Relaxed structures: Pm-3m CsCl(110) on I-42d CuGaSe2(110)

2 cells of CsCl(110) on 1 of CuGaSe2(110), with [1-1-1] along [1-11]; the film is strained by −3.3% and −4.6% in the plane and +2.8% along its normal. The learned potential PET-MAD placed the film on the substrate, for up to three pairs of terminations. DFT then relaxed up to 6 Å on each side of the interface, with the rest of the substrate held and the rest of the film rigid, and the same atoms of each slab alone.

The interface (14 Cl, 14 Cs, 12 Cu, 12 Ga and 24 Se atoms), relaxed in r2SCAN+rVV10:
76
Lattice="6.7912 0 0 -2.1829 6.4309 0 0 0 57.6" pbc="T T F"
Se 3.39 2.473 6.992
Se -1.146 5.7 7.334
Ga 3.076 0.388 7.912
Cu 5.298 3.41 7.938
Cu 2.5 3.028 9.134
Ga 6.724 0.004 9.331
Se 0.098 2.423 9.347
Se 2.306 5.522 9.342
Se 3.437 2.401 11.278
Ga -1.067 3.226 11.302
Se -1.071 5.647 11.322
Cu 1.205 6.423 11.287
Cu 0 0 13.281
Se 0.021 2.399 13.296
Ga 2.304 3.215 13.281
Se 2.343 5.639 13.265
Se -1.07 5.615 15.243
Ga 3.396 0 15.259
Se 3.435 2.424 15.274
Cu -1.091 3.215 15.259
Ga 0 0 17.236
Se 0.039 2.424 17.221
Cu 2.304 3.215 17.236
Se 2.326 5.615 17.252
Cu 3.396 0 19.214
Se 3.417 2.399 19.199
Ga -1.091 3.215 19.214
Se -1.052 5.639 19.23
Cu 0 0 21.192
Se 0.021 2.399 21.207
Ga 2.304 3.215 21.192
Se 2.343 5.639 21.177
Ga 3.396 0 23.17
Se 3.435 2.424 23.185
Cu -1.091 3.215 23.17
Se -1.07 5.615 23.155
Ga 0.011 0.01 25.14
Se 0.033 2.432 25.116
Cu 2.308 3.206 25.172
Se 2.342 5.613 25.168
Ga 5.657 3.237 27.085
Se -0.97 5.651 27.095
Se 3.398 2.368 27.152
Cu 1.37 6.392 27.224
Cu 6.408 0.12 28.535
Ga 2.192 3.335 29.016
Se -0.05 2.419 29.06
Se 2.245 5.663 29.306
Cl 2.703 2.478 31.252
Cs 5.942 2.359 32.4
Cs 1.364 5.639 32.572
Cl 4.804 5.593 32.938
Cl 4.677 0.805 35.614
Cl 0.321 3.919 35.61
Cs 1.307 0.712 35.718
Cs 3.688 4.01 35.679
Cl 2.499 2.362 38.628
Cs 5.895 2.362 38.628
Cs 1.408 5.578 38.628
Cl 4.803 5.578 38.628
Cs 1.347 0.755 41.603
Cl 4.743 0.755 41.603
Cl 0.255 3.97 41.603
Cs 3.651 3.97 41.603
Cl 2.499 2.362 44.579
Cs 5.895 2.362 44.579
Cs 1.408 5.578 44.579
Cl 4.803 5.578 44.579
Cs 1.354 0.759 47.567
Cl 4.745 0.755 47.586
Cl 0.258 3.97 47.586
Cs 3.658 3.975 47.567
Cl 2.496 2.364 50.511
Cs 5.894 2.364 50.538
Cs 1.407 5.579 50.538
Cl 4.801 5.579 50.511

The strained slab of Pm-3m CsCl(110) alone (14 Cl and 14 Cs atoms), relaxed in r2SCAN+rVV10:
28
Lattice="6.7912 0 0 -2.1829 6.4309 0 0 0 32" pbc="T T F"
Cl 2.498 2.373 7.099
Cs 5.896 2.374 7.059
Cs 1.416 5.585 7.074
Cl 4.808 5.589 7.076
Cs 1.352 0.761 10.038
Cl 4.749 0.765 10.024
Cl 0.264 3.978 10.024
Cs 3.663 3.982 10.035
Cl 2.508 2.372 13.031
Cs 5.904 2.372 13.031
Cs 1.417 5.587 13.031
Cl 4.812 5.587 13.031
Cs 1.356 0.764 16.007
Cl 4.752 0.764 16.007
Cl 0.265 3.98 16.007
Cs 3.66 3.98 16.007
Cl 2.508 2.372 18.982
Cs 5.904 2.372 18.982
Cs 1.417 5.587 18.982
Cl 4.812 5.587 18.982
Cs 1.363 0.769 21.971
Cl 4.754 0.764 21.989
Cl 0.267 3.98 21.989
Cs 3.667 3.984 21.971
Cl 2.505 2.373 24.914
Cs 5.904 2.373 24.941
Cs 1.416 5.589 24.941
Cl 4.81 5.589 24.914
